Relaxed structures from a DFT study of O on P's site in InP (F-43m)

They can include metastable forms and reference structures, such as a clean host or a free molecule. Learned potentials proposed many of the starting structures, and made any amorphous part.

A periodic cell (In128OP127, net moment 1 μB), relaxed in DD-r2SCAN (10.3% exact exchange):
256
Lattice="-11.784 11.784 11.784 11.784 -11.784 11.784 11.784 11.784 -11.784" pbc="T T T"
P 13.253 10.312 -10.313
P 7.365 7.364 -7.364
P 10.308 10.312 -7.368
P 7.366 13.255 -7.368
In 5.895 5.889 -5.89
In 11.783 5.892 -5.893
In 8.838 8.839 -5.892
In 14.726 8.836 -5.895
In 5.893 11.784 -5.892
P 13.256 4.419 -4.418
P 4.419 7.365 -4.419
P 10.31 7.365 -4.419
P 7.372 10.319 -4.417
P 4.418 13.257 -4.419
In 5.893 2.946 -2.946
In 11.783 2.944 -2.945
In 8.838 5.891 -2.946
In 14.726 5.894 -2.943
In 5.895 8.841 -2.947
In 11.783 8.838 -2.945
In 2.944 11.784 -2.946
In 8.851 11.798 -2.948
In 5.892 14.73 -2.945
In 2.947 17.673 -2.943
P 1.469 1.471 -1.472
P 7.366 1.475 -1.47
P 4.418 4.419 -1.473
P 10.308 4.418 -1.47
P 16.202 4.419 -1.472
P 1.472 7.364 -1.473
P 7.365 7.366 -1.473
P 13.249 7.363 -1.465
P 4.419 10.312 -1.473
P 10.313 10.314 -1.472
P 1.471 13.255 -1.47
P 7.368 13.259 -1.472
P 4.416 16.196 -1.465
P 1.473 19.148 -1.472
In 5.89 0.013 0.014
In 11.782 0.001 0.002
In 2.945 2.945 0.002
In 14.729 2.944 0.001
In 20.616 2.938 -0.005
In 8.832 2.951 0.008
In -0.001 5.891 0.002
In 5.888 5.896 0.001
In 11.77 5.894 0.014
In 2.949 8.834 0.001
In 8.838 8.839 0.002
In 0.005 11.779 0.008
In 5.892 11.785 0.002
In 2.947 14.717 0.013
In -0.003 17.675 0.001
P 7.366 -1.47 1.475
P 4.422 1.495 1.495
P 10.308 1.475 1.476
P 16.206 1.451 1.451
P 22.092 1.47 1.471
P 1.473 4.42 1.476
P 7.357 4.427 1.483
P 13.253 4.418 1.475
P 19.15 4.416 1.471
P -1.452 7.368 1.495
P 4.419 7.365 1.479
P 10.288 7.362 1.495
P 1.48 10.303 1.483
P 7.364 10.311 1.476
P 4.415 13.235 1.495
P -1.471 13.254 1.476
P 1.471 16.2 1.475
In 5.893 -2.946 2.946
In 11.783 -2.945 2.944
In 2.945 0.002 2.946
In 14.729 0 2.944
In 20.616 -0.005 2.938
In -0.002 2.944 2.944
In 17.674 2.933 2.933
In -2.945 5.891 2.946
In 14.729 5.891 2.946
In 11.781 8.839 2.946
In 8.839 11.786 2.944
In 5.892 14.728 2.946
In -2.946 17.675 2.944
In 2.944 17.676 2.946
In -0.014 20.62 2.933
In 8.832 0.008 2.951
In 5.885 2.984 2.984
In 11.775 2.951 2.951
In 2.943 5.89 2.953
In 8.799 5.899 2.984
In 0.038 8.831 2.984
In 5.894 8.84 2.953
In 2.952 11.746 2.984
In -2.939 11.779 2.951
In 0.005 14.722 2.951
P 13.256 -4.418 4.419
P 4.418 -1.473 4.419
P 10.308 -1.47 4.418
P 16.202 -1.473 4.419
P 1.473 1.476 4.42
P 7.357 1.482 4.427
P 13.253 1.475 4.418
P -1.471 4.42 4.42
P 10.301 4.427 4.427
P 16.204 4.411 4.412
P -4.42 7.364 4.419
P 13.257 7.366 4.419
P -1.464 10.303 4.427
P 10.308 10.31 4.42
P 1.48 13.248 4.427
P -4.416 13.255 4.418
P 7.364 13.254 4.42
P -1.472 16.2 4.418
P 4.419 16.203 4.419
P 1.465 19.151 4.412
P 4.418 4.475 4.475
P 1.529 7.364 4.475
P 7.308 7.366 4.475
P 4.419 10.255 4.475
In 5.895 -5.89 5.889
In 11.783 -5.893 5.892
In 8.838 -2.946 5.891
In 14.726 -2.943 5.894
In -0.001 0.002 5.891
In 5.888 0.001 5.896
In 11.77 0.013 5.894
In -2.944 2.946 5.891
In 14.729 2.946 5.891
In 2.943 2.953 5.89
In 8.799 2.984 5.899
In 0.007 5.89 5.89
In 11.783 5.896 5.896
In 17.674 5.889 5.889
In -2.946 8.834 5.896
In 8.831 8.84 5.89
In 0.038 11.746 5.899
In -5.892 11.784 5.891
In 5.894 11.777 5.89
In -2.933 14.717 5.894
In 2.949 14.729 5.896
In 5.745 6.038 6.038
In 3.092 8.692 6.038
P 7.365 -7.365 7.365
P 4.418 -4.419 7.365
P 10.311 -4.419 7.365
P 1.472 -1.473 7.364
P 7.365 -1.473 7.366
P 13.249 -1.465 7.363
P -1.451 1.495 7.368
P 4.419 1.479 7.365
P 10.288 1.495 7.362
P -4.42 4.419 7.364
P 13.257 4.419 7.366
P 1.529 4.475 7.364
P 7.308 4.475 7.366
P -7.366 7.365 7.365
P -1.467 7.365 7.365
O 4.419 7.365 7.365
P 10.304 7.365 7.365
P -4.42 10.311 7.366
P 1.529 10.255 7.366
P 7.308 10.255 7.364
P -1.452 13.235 7.362
P 10.288 13.235 7.368
P -7.365 13.257 7.365
P 4.418 13.251 7.365
P -4.412 16.195 7.363
In 3.092 6.038 8.692
In 5.745 8.692 8.692
In 8.838 -5.892 8.839
In 14.726 -5.895 8.837
In 5.895 -2.948 8.841
In 11.783 -2.945 8.838
In 2.949 0.001 8.834
In 8.838 0.002 8.839
In 11.781 2.945 8.839
In 0.038 2.984 8.831
In 5.894 2.953 8.84
In -2.946 5.896 8.834
In 8.831 5.89 8.84
In -5.894 8.841 8.841
In 0.007 8.84 8.84
In 11.783 8.834 8.834
In 8.799 11.746 8.831
In -8.839 11.784 8.839
In -2.944 11.784 8.839
In 2.943 11.777 8.84
In 5.888 14.729 8.834
P 10.308 -7.368 10.312
P 7.372 -4.417 10.319
P 4.419 -1.473 10.311
P 10.313 -1.472 10.314
P 1.48 1.483 10.303
P 7.364 1.476 10.31
P -1.464 4.427 10.303
P 10.308 4.42 10.31
P 4.419 4.475 10.255
P -4.42 7.366 10.311
P 1.529 7.366 10.255
P 7.308 7.364 10.255
P -7.363 10.318 10.319
P -1.471 10.31 10.31
P 4.418 10.255 10.255
P 10.301 10.303 10.303
P 7.357 13.248 10.303
P 1.473 13.254 10.31
In 2.953 2.984 11.746
In 0.038 5.899 11.746
In 8.799 8.831 11.746
In 5.885 11.746 11.746
In 5.893 -5.892 11.784
In 2.944 -2.946 11.784
In 8.851 -2.948 11.797
In 0.005 0.008 11.779
In 5.892 0.002 11.785
In 8.839 2.944 11.786
In -2.938 2.951 11.779
In -5.892 5.891 11.784
In 5.894 5.89 11.777
In -8.839 8.839 11.784
In -2.944 8.838 11.785
In 2.943 8.84 11.777
In 11.775 11.779 11.779
P 4.415 1.495 13.235
P 1.48 4.427 13.248
P -1.451 7.362 13.235
P 10.288 7.368 13.235
P 7.357 10.303 13.248
P 4.418 -4.419 13.257
P 1.471 -1.47 13.255
P 7.368 -1.472 13.259
P -1.471 1.476 13.254
P -4.416 4.418 13.255
P 7.364 4.42 13.254
P -7.366 7.365 13.257
P 4.419 7.365 13.251
P 1.473 10.31 13.254
In 5.891 -2.945 14.73
In 2.947 0.014 14.717
In 5.892 2.945 14.728
In 0.005 2.951 14.722
In -2.933 5.894 14.717
In 2.949 5.896 14.729
In 5.888 8.834 14.729
P 4.416 -1.465 16.195
P 1.471 1.475 16.2
P -1.471 4.418 16.2
P 4.419 4.419 16.203
P -4.412 7.363 16.195
In 2.947 -2.943 17.673
In -0.003 0.001 17.675
In -2.946 2.944 17.675
In 2.944 2.946 17.676
P 1.473 -1.472 19.148
P 1.465 4.411 19.151
In -0.014 2.933 20.62

A periodic cell (In128OP127, charge +1), relaxed in r2SCAN:
256
Lattice="-11.8135 11.8135 11.8135 11.8135 -11.8135 11.8135 11.8135 11.8135 -11.8135" pbc="T T T"
P 7.385 7.382 -7.38
P 10.333 10.338 -7.388
In 5.911 5.902 -5.903
In 11.812 5.909 -5.908
In 8.86 8.862 -5.905
In 14.761 8.856 -5.911
In 5.908 11.814 -5.905
In 11.811 11.812 -5.906
In 8.858 14.765 -5.907
P 13.288 4.433 -4.429
P 4.43 7.384 -4.43
P 10.336 7.384 -4.43
P 7.394 10.348 -4.427
P 13.288 10.334 -4.431
P 4.429 13.29 -4.43
P 7.38 16.242 -4.431
In 11.811 2.955 -2.953
In 17.717 2.961 -2.956
In 8.86 5.905 -2.955
In 5.911 8.865 -2.957
In 11.812 8.858 -2.951
In 8.876 11.83 -2.954
In 5.904 14.766 -2.951
In 14.761 5.911 -2.949
In 2.957 17.716 -2.948
P 7.384 1.48 -1.472
P 13.287 1.477 -1.474
P 4.428 4.429 -1.48
P 10.332 4.429 -1.472
P 16.241 4.433 -1.475
P 7.385 7.385 -1.48
P 13.278 7.381 -1.466
P 4.431 10.339 -1.48
P 10.34 10.341 -1.476
P 1.475 13.286 -1.472
P 7.387 13.294 -1.476
P 4.427 16.233 -1.465
P 1.479 19.196 -1.475
In 5.906 0.017 0.017
In 11.809 0.003 0.004
In 20.668 2.946 -0.005
In 2.953 2.952 -0.002
In 8.855 2.958 0.008
In 14.766 2.955 0.002
In 5.904 5.91 -0.008
In 11.796 5.907 0.017
In 2.956 8.857 -0.008
In 8.861 8.86 -0.002
In 14.764 8.858 0.001
In 0.004 11.808 0.008
In 5.906 11.815 -0.002
In 2.953 14.75 0.017
In 0.001 17.72 0.002
In 5.904 17.718 0.001
P 16.245 1.449 1.449
P 7.383 -1.472 1.481
P 13.287 -1.475 1.478
P 4.432 1.505 1.505
P 10.332 1.481 1.481
P 22.146 1.473 1.473
P 1.474 4.428 1.476
P 7.372 4.441 1.486
P 13.285 4.429 1.48
P 19.197 4.426 1.473
P -1.449 7.386 1.505
P 4.43 7.384 1.475
P 10.308 7.381 1.505
P 1.487 10.326 1.487
P 7.385 10.339 1.476
P -1.473 13.286 1.481
P 4.428 13.262 1.505
P 1.475 16.239 1.481
P 1.472 22.151 1.473
In 20.668 -0.005 2.946
In 17.719 2.937 2.937
In 2.95 5.904 2.942
In 5.91 8.863 2.942
In -0.017 20.673 2.937
In 5.908 -2.955 2.953
In 11.811 -2.953 2.955
In 17.717 -2.956 2.962
In 2.953 -0.001 2.952
In 8.855 0.008 2.958
In 14.766 0.002 2.955
In -0.004 2.95 2.95
In 5.905 2.993 2.993
In 11.805 2.958 2.958
In 8.82 5.908 2.993
In 14.768 5.905 2.953
In 0.039 8.859 2.993
In 11.815 8.86 2.952
In -2.946 11.808 2.958
In 2.954 11.774 2.993
In 8.863 11.817 2.95
In 0.004 14.759 2.958
In 5.906 14.769 2.952
In -2.952 17.72 2.955
In 2.951 17.722 2.953
P 13.288 -4.429 4.433
P 4.428 -1.479 4.429
P 10.332 -1.472 4.43
P 16.242 -1.475 4.433
P 1.474 1.476 4.428
P 7.372 1.486 4.441
P 13.285 1.48 4.429
P 19.197 1.473 4.426
P -1.478 4.428 4.428
P 10.327 4.441 4.441
P 16.245 4.419 4.419
P 13.292 7.385 4.428
P -1.468 10.326 4.441
P 10.337 10.339 4.428
P -4.426 13.286 4.43
P 1.487 13.28 4.441
P 7.385 13.291 4.428
P -1.473 16.239 4.43
P 4.431 16.246 4.429
P 1.465 19.2 4.419
P 4.412 4.493 4.493
P 1.539 7.366 4.493
P 7.321 7.401 4.493
P 4.447 10.274 4.493
In 5.911 -5.903 5.902
In 11.812 -5.908 5.909
In 8.86 -2.955 5.905
In 14.762 -2.949 5.911
In 5.903 -0.008 5.91
In 11.796 0.017 5.907
In 2.95 2.942 5.904
In 8.82 2.993 5.908
In 14.768 2.953 5.905
In -0.012 5.904 5.904
In 11.821 5.91 5.91
In 17.715 5.902 5.902
In -2.962 8.857 5.91
In 8.872 8.863 5.904
In 0.039 11.774 5.908
In 5.909 11.825 5.904
In -2.937 14.75 5.907
In 2.956 14.775 5.91
In 5.789 6.025 6.025
In 3.071 8.742 6.025
P 7.384 -7.38 7.382
P 4.429 -4.43 7.384
P 10.336 -4.43 7.384
P 7.384 -1.48 7.385
P 13.279 -1.466 7.381
P -1.449 1.505 7.386
P 4.43 1.475 7.384
P 10.308 1.505 7.382
P 13.293 4.428 7.385
P 1.538 4.493 7.366
P 7.321 4.492 7.401
P -7.384 7.383 7.384
P -1.479 7.383 7.384
O 4.43 7.383 7.384
P 10.338 7.383 7.384
P -4.434 10.338 7.385
P 1.538 10.274 7.401
P 7.321 10.274 7.367
P -7.384 13.29 7.384
P -1.449 13.262 7.382
P 4.43 13.292 7.384
P 10.308 13.262 7.386
P -4.42 16.233 7.381
In 3.071 6.024 8.743
In 5.789 8.742 8.743
In 8.86 -5.905 8.862
In 14.762 -5.911 8.856
In 5.911 -2.957 8.865
In 11.812 -2.951 8.858
In 2.956 -0.008 8.858
In 8.861 -0.002 8.86
In 14.764 0.001 8.858
In 5.909 2.942 8.864
In 0.039 2.993 8.859
In 11.815 2.952 8.86
In -2.962 5.91 8.857
In 8.872 5.904 8.864
In -5.912 8.865 8.865
In -0.013 8.863 8.863
In 11.821 8.857 8.858
In -8.859 11.814 8.862
In -2.956 11.815 8.86
In 2.95 11.825 8.863
In 8.82 11.774 8.859
In -5.905 14.766 8.858
P 10.332 -7.388 10.338
P 7.394 -4.427 10.348
P 13.288 -4.431 10.334
P 4.431 -1.479 10.339
P 10.34 -1.476 10.341
P 1.487 1.487 10.326
P 7.385 1.476 10.339
P -1.468 4.441 10.326
P 10.337 4.428 10.339
P 4.447 4.492 10.275
P -4.434 7.385 10.339
P 1.538 7.401 10.275
P 7.321 7.366 10.275
P -7.381 10.348 10.348
P -1.478 10.339 10.339
P 4.412 10.274 10.275
P 10.327 10.326 10.326
P 7.372 13.281 10.326
In 5.908 -5.905 11.814
In 11.811 -5.906 11.812
In 8.876 -2.954 11.83
In 0.004 0.008 11.809
In 5.906 -0.002 11.815
In 8.863 2.95 11.817
In -2.946 2.959 11.809
In 2.954 2.993 11.774
In 0.039 5.908 11.774
In 5.91 5.904 11.826
In -8.859 8.862 11.814
In -2.956 8.86 11.815
In 2.95 8.863 11.826
In 8.82 8.859 11.774
In 5.905 11.774 11.774
In 11.805 11.809 11.809
P 4.429 -4.43 13.29
P 1.475 -1.472 13.286
P 7.387 -1.476 13.294
P -1.473 1.481 13.286
P 4.427 1.505 13.262
P -4.426 4.43 13.287
P 1.487 4.441 13.281
P 7.385 4.428 13.291
P -7.384 7.384 13.29
P -1.449 7.382 13.262
P 4.43 7.383 13.292
P 10.308 7.386 13.262
P 7.372 10.326 13.281
In 8.858 -5.906 14.765
In 5.904 -2.951 14.766
In 2.953 0.017 14.75
In 0.004 2.958 14.759
In 5.906 2.952 14.769
In -2.938 5.907 14.751
In 2.956 5.91 14.775
P 7.38 -4.431 16.242
P 4.427 -1.466 16.233
P 1.475 1.481 16.239
P -1.474 4.43 16.239
P 4.431 4.429 16.247
P -4.42 7.381 16.233
In 2.957 -2.949 17.716
In 0.001 0.002 17.72
In 5.904 0.001 17.718
In -2.952 2.955 17.72
In 2.951 2.953 17.722
P 1.479 -1.475 19.196
P 1.465 4.419 19.2
In -0.017 2.937 20.673
P 1.472 1.473 22.151

A periodic cell (In128OP127, net moment 1 μB), relaxed in r2SCAN:
256
Lattice="-11.8135 11.8135 11.8135 11.8135 -11.8135 11.8135 11.8135 11.8135 -11.8135" pbc="T T T"
P 13.286 10.338 -10.339
P 7.383 7.383 -7.383
P 10.334 10.338 -7.386
In 5.91 5.904 -5.905
In 11.813 5.907 -5.908
In 8.86 8.861 -5.907
In 14.763 8.859 -5.91
In 5.907 11.814 -5.907
P 13.289 4.43 -4.429
P 4.43 7.384 -4.43
P 10.336 7.384 -4.43
P 7.391 10.345 -4.428
P 4.429 13.29 -4.43
In 5.907 2.953 -2.953
In 11.812 2.951 -2.952
In 8.86 5.906 -2.953
In 5.91 8.864 -2.955
In 11.813 8.86 -2.952
In 2.952 11.814 -2.953
In 8.873 11.827 -2.955
In 5.906 14.767 -2.952
In 2.954 17.717 -2.95
In 14.763 5.908 -2.95
P 1.473 1.475 -1.475
P 7.384 1.479 -1.473
P 4.429 4.43 -1.477
P 10.334 4.429 -1.473
P 16.242 4.43 -1.476
P 1.476 7.383 -1.477
P 7.383 7.384 -1.477
P 13.282 7.382 -1.469
P 4.43 10.337 -1.477
P 10.338 10.34 -1.475
P 1.475 13.288 -1.473
P 7.386 13.293 -1.475
P 4.427 16.236 -1.469
P 1.476 19.196 -1.476
In 5.904 0.013 0.014
In 11.811 0.001 0.002
In 20.668 2.946 -0.005
In 2.952 2.953 0.002
In 8.855 2.958 0.008
In 14.766 2.951 0.001
In -0.001 5.906 0.002
In 5.903 5.911 0.001
In 11.8 5.909 0.014
In 2.957 8.857 0.001
In 8.86 8.861 0.002
In 0.004 11.808 0.008
In 5.907 11.815 0.002
In 2.954 14.754 0.013
In -0.003 17.72 0.001
P 7.384 -1.474 1.479
P 4.433 1.499 1.499
P 10.334 1.479 1.479
P 16.246 1.455 1.455
P 22.147 1.474 1.474
P 1.477 4.431 1.479
P 7.375 4.438 1.486
P 13.286 4.429 1.479
P 19.197 4.427 1.475
P -1.455 7.387 1.499
P 4.43 7.384 1.483
P 10.314 7.381 1.499
P 1.484 10.329 1.486
P 7.382 10.337 1.479
P -1.475 13.288 1.48
P 4.426 13.268 1.499
P 1.475 16.24 1.479
In 20.668 -0.005 2.946
In 17.718 2.94 2.94
In -0.014 20.672 2.94
In 5.907 -2.954 2.953
In 11.813 -2.953 2.951
In 2.952 0.002 2.953
In 8.855 0.007 2.958
In 14.766 0 2.952
In -0.002 2.952 2.952
In 5.899 2.991 2.991
In 11.805 2.958 2.959
In -2.952 5.906 2.953
In 2.951 5.905 2.96
In 8.822 5.914 2.991
In 14.766 5.906 2.953
In 0.037 8.853 2.992
In 5.909 8.863 2.96
In 11.811 8.861 2.953
In -2.946 11.808 2.959
In 2.96 11.776 2.992
In 8.861 11.816 2.952
In 0.004 14.759 2.959
In 5.907 14.765 2.953
In -2.953 17.72 2.952
In 2.952 17.72 2.953
P 13.289 -4.429 4.43
P 4.429 -1.477 4.43
P 10.334 -1.474 4.429
P 16.242 -1.476 4.43
P 1.477 1.479 4.431
P 7.375 1.486 4.438
P 13.286 1.479 4.429
P 19.197 1.475 4.427
P -1.475 4.431 4.431
P 10.327 4.438 4.438
P 16.245 4.423 4.423
P -4.431 7.383 4.43
P 13.29 7.384 4.43
P -1.468 10.329 4.438
P 10.334 10.337 4.431
P -4.427 13.288 4.429
P 1.484 13.281 4.438
P 7.382 13.288 4.431
P -1.475 16.24 4.429
P 4.43 16.244 4.43
P 1.469 19.199 4.423
P 4.428 4.486 4.486
P 1.532 7.382 4.486
P 7.327 7.385 4.486
P 4.431 10.281 4.486
In 5.91 -5.905 5.904
In 11.813 -5.908 5.907
In 8.86 -2.954 5.906
In 14.763 -2.95 5.909
In -0.001 0.002 5.906
In 5.903 0 5.91
In 11.8 0.013 5.909
In -2.952 2.953 5.906
In 2.951 2.96 5.904
In 8.822 2.991 5.914
In 14.766 2.953 5.906
In 0.006 5.904 5.904
In 11.812 5.911 5.911
In 17.718 5.904 5.904
In -2.953 8.856 5.911
In 8.853 8.863 5.904
In -5.907 11.814 5.906
In 0.037 11.775 5.914
In 5.909 11.807 5.905
In -2.941 14.753 5.909
In 2.957 14.766 5.911
In 5.761 6.053 6.053
In 3.099 8.714 6.053
P 7.383 -7.383 7.383
P 4.43 -4.43 7.384
P 10.336 -4.43 7.384
P 1.476 -1.477 7.383
P 7.383 -1.477 7.384
P 13.282 -1.469 7.382
P -1.455 1.499 7.386
P 4.43 1.482 7.383
P 10.314 1.499 7.38
P -4.431 4.43 7.383
P 13.29 4.43 7.384
P 1.532 4.486 7.382
P 7.327 4.486 7.385
P -7.384 7.384 7.383
P -1.471 7.383 7.383
O 4.43 7.384 7.383
P 10.33 7.384 7.383
P -4.431 10.337 7.384
P 1.532 10.281 7.385
P 7.327 10.281 7.382
P -7.384 13.29 7.384
P -1.455 13.268 7.381
P 4.43 13.284 7.384
P 10.314 13.268 7.387
P -4.423 16.236 7.382
In 3.099 6.053 8.714
In 5.761 8.714 8.714
In 8.86 -5.907 8.862
In 14.763 -5.91 8.859
In 5.909 -2.955 8.864
In 11.813 -2.952 8.86
In 2.957 0.001 8.856
In 8.86 0.002 8.861
In 0.038 2.992 8.853
In 5.909 2.96 8.862
In 11.811 2.953 8.861
In -2.953 5.911 8.856
In 8.853 5.904 8.862
In -5.909 8.863 8.863
In 0.006 8.862 8.862
In 11.812 8.856 8.856
In -8.861 11.814 8.862
In -2.952 11.814 8.861
In 2.951 11.807 8.863
In 8.822 11.776 8.853
In 5.902 14.766 8.857
P 10.334 -7.386 10.338
P 7.39 -4.428 10.345
P 4.43 -1.477 10.337
P 10.338 -1.476 10.34
P 1.484 1.486 10.329
P 7.382 1.479 10.336
P -1.468 4.438 10.329
P 10.334 4.431 10.336
P 4.431 4.486 10.281
P -4.431 7.384 10.337
P 1.532 7.385 10.281
P 7.327 7.382 10.281
P -7.382 10.344 10.345
P -1.474 10.336 10.336
P 4.428 10.281 10.281
P 10.327 10.329 10.329
P 1.477 13.287 10.336
P 7.375 13.281 10.329
In 5.907 -5.907 11.814
In 2.952 -2.953 11.814
In 8.873 -2.955 11.827
In 0.005 0.008 11.808
In 5.907 0.002 11.814
In -2.946 2.959 11.808
In 2.96 2.991 11.775
In 8.861 2.952 11.815
In -5.907 5.906 11.814
In 0.038 5.914 11.775
In 5.909 5.904 11.807
In -8.861 8.861 11.814
In -2.952 8.86 11.814
In 2.951 8.862 11.807
In 8.822 8.853 11.776
In 5.899 11.775 11.776
In 11.805 11.808 11.809
P 4.429 -4.43 13.29
P 1.475 -1.473 13.288
P 7.386 -1.475 13.292
P -1.474 1.48 13.288
P 4.427 1.499 13.268
P -4.427 4.429 13.288
P 1.484 4.438 13.281
P 7.382 4.431 13.288
P -7.384 7.383 13.29
P -1.455 7.38 13.268
P 4.43 7.383 13.284
P 10.314 7.386 13.268
P 1.477 10.336 13.288
P 7.375 10.329 13.281
In 5.906 -2.952 14.767
In 2.955 0.014 14.754
In 0.005 2.959 14.759
In 5.907 2.953 14.765
In -2.94 5.909 14.753
In 2.957 5.91 14.766
In 5.902 8.856 14.766
P 4.427 -1.469 16.236
P 1.475 1.479 16.241
P -1.475 4.429 16.241
P 4.43 4.43 16.244
P -4.423 7.381 16.236
In 2.954 -2.95 17.717
In -0.002 0.001 17.72
In -2.953 2.952 17.72
In 2.952 2.953 17.72
P 1.476 -1.476 19.196
P 1.469 4.423 19.199
In -0.014 2.94 20.672
